Relaxed structures: CdZr on amorphous SiO2

The learned potential PET-MAD made the oxide and the electrode by melting and quenching. DFT then relaxed the atoms toward forces of 0.1 eV/Å.

A periodic stack of oxide and electrode (Cd27O68Si34Zr27), relaxed in r2SCAN:
156
Lattice="10.5 0 0 0 10.5 0 0 0 27.0595" pbc="T T T"
O 7.018 7.659 0.086
O 5.553 5.448 0.302
Si 3.691 8.561 0.427
Si 5.413 3.902 0.755
O 6.922 3.336 0.913
O 9.584 4.053 0.894
Si 0.445 4.955 0.958
Si 6.051 6.803 1.04
O 7.36 10.172 1.001
O 1.789 4.116 1.303
O 4.757 7.732 1.321
O 3 9.669 1.365
Si 8.353 3.335 1.685
O 2.705 1.765 1.895
O 8.77 1.788 1.896
O 4.417 3.833 2.04
O 0.197 6.058 2.117
Si 2.869 3.337 2.218
Si 8.116 0.35 2.252
O 6.909 6.387 2.351
Si 2.694 0.265 2.493
O 9.258 9.803 2.688
O 8.052 4.09 3.096
O 1.252 10.438 3.115
O 7.066 0.591 3.455
Si 7.584 5.57 3.581
O 3.807 0.232 3.666
Si 0.012 6.497 3.66
Si 0.012 9.599 3.68
O 2.564 3.659 3.772
O 0.381 8.052 3.804
O 8.954 6.282 4.103
O 5.024 7.747 4.305
O 1.106 5.722 4.573
O 0.218 2.192 4.721
O 6.417 5.465 4.722
Si 2.335 4.75 4.947
Si 6.872 0.597 5.058
Si 3.999 0.598 5.224
O 3.741 5.51 5.241
Si 5.128 6.344 5.184
O 10.089 10.148 5.15
O 5.451 1.341 5.384
O 6.706 9.542 5.546
Si 9.797 1.159 5.647
O 8.185 1.334 5.725
Si 5.362 8.632 5.671
O 2.717 1.399 5.779
Si 1.377 2.303 5.924
O 4.143 9.668 6.023
O 1.847 3.822 6.205
O 5.427 7.242 6.563
O 0.282 1.539 6.952
Cd 3.997 10.132 8.694
Cd 0.742 10.31 8.69
Cd 7.324 0.531 8.911
Cd 6.88 3.501 9.658
Cd 3.736 4.153 9.741
Cd 0.917 7.514 9.668
Cd 3.805 7.493 9.669
Cd 8.849 6.254 9.794
Cd 0.813 4.649 10.402
Cd 10.172 1.847 10.55
Cd 4.569 1.585 10.629
Cd 6.019 6.135 10.824
Zr 9.113 9.363 10.834
Zr 6.017 9.241 10.938
Zr 2.273 10.149 11.158
Zr 7.373 1.337 11.791
Zr 8.765 4.098 12.117
Zr 3.18 5.913 12.059
Zr 2.151 2.649 12.27
Cd 5.442 3.82 12.477
Cd 8.037 7.077 12.495
Cd 0.955 8.006 12.497
Cd 4.097 8.625 13.022
Zr 10.104 0.299 13.109
Cd 0.67 5.273 13.538
Zr 4.702 1.064 13.637
Zr 7.321 9.668 13.873
Zr 1.96 0.113 14.349
Zr 7.42 2.59 14.41
Zr 5.783 6.406 14.365
Zr 3.497 4.526 14.676
Zr 9.65 7.906 14.755
Zr 0.303 2.704 14.962
Zr 2.164 7.372 15.162
Zr 8.611 5.106 15.255
Cd 4.707 9.134 15.736
Zr 3.281 2.15 16.156
Zr 9.791 10.437 16.223
Cd 6.426 0.735 16.464
Zr 6.004 4.19 16.669
Zr 0.989 4.947 16.755
Zr 7.378 7.813 16.796
Zr 8.776 2.697 17.23
Zr 3.937 6.473 17.154
Cd 2.277 9.675 17.365
Zr 0.016 7.771 17.689
Zr 1 1.959 18.027
Cd 8.788 5.436 18.296
Cd 3.474 3.921 18.513
Cd 8.181 10.264 18.675
Cd 4.031 0.963 18.839
Cd 5.285 8.955 18.753
Cd 6.163 6.133 19.069
Cd 6.397 2.545 19.191
O 0.329 7.792 19.944
O 1.133 2.34 20.532
O 0.658 5.157 20.794
O 1.946 10.111 21.021
Si 0.859 8.888 21.115
Si 0.103 6.62 21.16
Si 0.495 3.65 21.376
Si 1.802 1.171 21.551
O 9.45 3.319 21.589
O 9.962 9.558 21.597
O 9.117 6.54 21.804
O 1.08 7.58 22.117
O 3.097 1.949 22.172
O 6.877 3.204 22.204
O 3.928 7.271 22.352
O 8.511 0.971 22.46
Si 8.364 2.561 22.492
O 6.74 7.683 22.467
O 0.683 1.049 22.736
Si 9.846 0.134 22.791
O 1.289 3.693 22.8
O 3.701 4.652 22.797
Si 8.034 6.831 22.982
Si 2.834 3.3 23.089
Si 5.273 7.804 23.156
Si 3.671 6.11 23.524
O 7.406 5.478 23.578
Si 6.999 3.947 23.694
O 5.062 9.304 23.704
O 8.364 3.097 24.058
O 8.757 7.585 24.207
O 9.822 9.974 24.238
O 5.028 6.637 24.324
O 3.183 2.887 24.609
O 5.729 3.646 24.604
O 2.442 6.135 24.578
O 5.048 1.079 24.965
Si 9.735 8.574 25.022
Si 5.322 10.009 25.132
Si 4.654 2.607 25.225
O 0.687 7.931 25.197
O 6.863 9.762 25.546
Si 1.637 6.798 25.828
O 4.381 9.357 26.264
O 9.15 8.924 26.489
O 0.733 5.688 26.599
O 4.621 2.953 26.783
Si 7.592 9.133 26.843
O 2.62 7.505 26.897

A periodic stack of oxide and electrode (Cd27O68Si34Zr27), relaxed in r2SCAN:
156
Lattice="10.5 0 0 0 10.5 0 0 0 27.8393" pbc="T T T"
O 3.887 1.714 0.119
O 6.832 8.559 0.844
Si 8.229 7.737 0.92
O 1.839 0.446 1.13
Si 5.342 9.104 1.071
O 9.217 8.842 1.519
Si 4.45 1.546 1.622
O 5.217 0.125 1.715
O 8.471 6.401 1.833
O 4.759 7.974 2.047
O 5.076 2.976 2.178
O 10.164 0.534 2.295
O 0.62 6.239 2.39
O 2.799 4.6 2.453
Si 1.246 0.878 2.618
O 3.142 1.825 2.68
Si 9.191 9.87 2.746
Si 9.592 5.844 2.885
Si 3.696 3.379 3.029
O 9.551 4.232 3.065
Si 1.973 5.821 3.194
O 7.729 10.47 3.215
O 0.823 2.314 3.347
O 3.009 7.008 3.538
Si 4.519 7.576 3.565
O 1.8 10.261 3.69
Si 9.984 2.981 4.014
O 9.765 9.123 4.059
O 8.604 2.165 4.275
O 5.551 6.515 4.283
O 9.245 6.461 4.335
O 4.737 8.934 4.438
Si 7.639 0.893 4.575
O 3.899 3.652 4.582
O 1.436 5.374 4.629
O 6.086 1.313 4.943
Si 2.068 10.265 5.291
O 3.211 0.954 5.419
O 0.03 3.381 5.505
Si 9.663 9.534 5.622
O 8.37 0.033 5.774
Si 4.756 1.204 5.936
Si 5.882 6.334 5.89
Si 9.088 6.599 5.933
Si 0.91 4.66 5.959
Si 4.446 8.947 6.043
O 0.579 10.289 5.993
O 2.813 9.001 6.054
Si 3.893 3.931 6.19
O 7.484 6.234 6.206
O 4.985 5.102 6.438
O 9.386 8.133 6.4
O 10.266 5.656 6.635
O 5.204 7.646 6.646
O 2.35 4.256 6.689
O 5.069 10.295 6.728
O 4.576 2.57 6.796
Cd 5.688 0.14 9.325
Cd 5.169 7.675 9.333
Cd 9.413 3.953 9.37
Cd 2.673 10.219 9.377
Cd 6.39 3.242 9.782
Cd 7.345 5.899 9.778
Cd 8.637 1.055 9.896
Cd 0.847 1.873 10.05
Cd 4.223 5.108 10.427
Cd 2.16 7.408 10.393
Cd 10.487 9.237 10.502
Zr 3.715 2.122 10.919
Cd 1.404 4.545 11.029
Zr 7.57 8.833 11.11
Zr 9.65 6.449 11.478
Zr 4.464 9.161 11.655
Zr 6.481 1.265 11.888
Zr 8.849 3.5 12.244
Cd 2.001 0.016 12.376
Zr 6.154 6.681 12.529
Zr 9.462 0.341 12.993
Cd 1.463 2.627 13.019
Zr 3.127 6.206 12.975
Zr 5.449 3.861 13.059
Zr 0.826 8.117 13.53
Zr 6.538 9.537 13.988
Zr 0.221 5.29 14.052
Zr 4.17 1.252 14.164
Zr 8.517 7.65 14.188
Zr 7.219 1.909 14.75
Zr 3.698 8.722 14.65
Cd 2.859 4.092 15.046
Zr 7.781 4.782 14.955
Zr 10.236 2.646 15.368
Zr 5.193 6.373 15.405
Zr 1.453 10.443 15.391
Zr 8.972 10.331 15.9
Zr 5.356 3.387 16.37
Zr 2.008 6.986 16.37
Zr 5.377 0.176 16.767
Zr 9.569 6.166 16.799
Cd 7.237 8.205 16.915
Cd 2.876 2.024 17.144
Zr 8.225 2.97 17.545
Cd 1.016 4.17 17.686
Cd 0.009 8.708 17.84
Cd 0.189 1.18 18.023
Cd 6.744 5.546 17.988
Cd 4.617 7.871 17.954
Cd 2.71 9.857 18.12
Cd 3.687 5.061 18.159
Cd 7.822 0.157 18.653
Cd 5.575 2.204 19.05
Cd 9.264 4.918 19.641
O 8.119 8.987 20.465
O 0.533 8.146 21.019
O 6.093 7.392 21.259
Si 9.587 8.831 21.306
O 3.342 7.927 21.53
O 9.957 10.392 21.506
O 1.742 5.923 21.689
Si 7.261 8.409 21.769
O 4.311 5.487 21.932
Si 1.772 7.532 21.879
Si 4.676 7.081 22.022
O 0.056 2.264 22.399
O 8.732 7.99 22.463
O 2.335 3.603 22.61
Si 2.856 5.123 22.574
Si 10.069 0.786 22.82
O 6.534 9.355 22.891
Si 0.902 3.293 23.318
O 1.522 7.844 23.465
O 4.955 7.457 23.58
O 0.044 4.643 23.66
O 8.734 0.72 23.801
O 0.488 0.035 23.976
O 2.892 5.73 24.092
Si 5.822 8.676 24.206
O 1.201 2.587 24.733
Si 2.083 6.989 24.745
Si 9.691 0.07 25.003
O 8.939 6.325 24.973
O 4.806 9.645 25.017
Si 10.2 5.309 25.122
O 6.945 8.066 25.2
O 9.306 9.1 25.527
O 0.904 6.288 25.609
Si 8.447 7.711 25.688
O 2.908 7.957 25.736
O 9.875 1.229 26.136
Si 0.33 2.568 26.097
O 10.052 4.015 26.144
Si 3.691 9.309 26.168
O 2.624 0.015 26.431
O 8.535 7.319 27.246
O 1.426 2.35 27.256
O 4.501 9.066 27.543
Si 2.407 1.113 27.617
